Relaxed surfaces of Al2NiPt (Fm-3m)

Miller indices refer to the conventional cell with roughly a = 6.0 Å. A slab's termination, or an adsorbate's site, needn't be the most stable one. Unless it was free, the lattice is the bulk crystal's, which may come from another functional.

A (110) slab with CO added as an adsorbate (16 Al, 1 C, 8 Ni, 1 O and 8 Pt atoms), relaxed in RPBE with the first 16 atoms held:
34
Lattice="4.272 6.0415 0 -4.272 6.0415 0 0 0 20.628" pbc="T T F"
Al -2.136 4.542 5.805
Al 2.136 4.542 5.805
Al -2.136 7.541 5.805
Al 2.136 7.541 5.805
Pt 0 3.021 5.923
Pt 0 9.062 5.923
Ni 0 0 6.013
Ni 0 6.042 6.013
Al 0 1.525 7.958
Al 0 4.517 7.958
Al 0 7.567 7.958
Al 0 10.558 7.958
Ni -2.136 3.021 8.086
Ni 2.136 3.021 8.086
Pt -2.136 6.042 8.054
Pt 2.136 6.042 8.054
Ni -4.271 6.041 10.026
Ni 0 6.042 10.026
Pt 0.043 3.021 10.12
Al -2.135 4.517 10.139
Al 2.137 7.565 10.139
Pt -0.041 9.062 10.119
Al 2.137 4.543 10.203
Al -2.135 7.541 10.202
Ni -2.134 3.02 12.124
Pt -2.134 5.978 12.179
Pt 2.138 6.105 12.18
Al -0.006 1.485 12.3
Al -0.007 4.555 12.3
Al 0.01 7.527 12.3
Al 0.011 10.597 12.3
Ni 2.136 3.021 12.475
C 2.135 3.022 14.254
O 2.135 3.024 15.413

A (110) slab (16 Al, 8 Ni and 8 Pt atoms), relaxed in RPBE with the first 16 atoms held:
32
Lattice="4.272 6.0415 0 -4.272 6.0415 0 0 0 20.628" pbc="T T F"
Al -2.136 4.542 5.805
Al 2.136 4.542 5.805
Al -2.136 7.541 5.805
Al 2.136 7.541 5.805
Pt 0 3.021 5.923
Pt 0 9.062 5.923
Ni 0 0 6.013
Ni 0 6.042 6.013
Al 0 1.525 7.958
Al 0 4.517 7.958
Al 0 7.567 7.958
Al 0 10.558 7.958
Ni -2.136 3.021 8.086
Ni 2.136 3.021 8.086
Pt -2.136 6.042 8.054
Pt 2.136 6.042 8.054
Ni -0.003 6.042 10.048
Ni 4.27 6.042 10.048
Pt -0.002 3.021 10.078
Pt -0.003 9.062 10.078
Al -2.138 4.544 10.178
Al 2.134 4.546 10.178
Al -2.138 7.537 10.178
Al 2.134 7.538 10.178
Ni 2.131 3.021 12.131
Ni 2.131 9.062 12.13
Pt -2.141 6.04 12.216
Pt 2.131 6.043 12.217
Al -0.004 1.518 12.338
Al -0.005 4.523 12.338
Al -0.005 7.559 12.338
Al -0.004 10.564 12.338
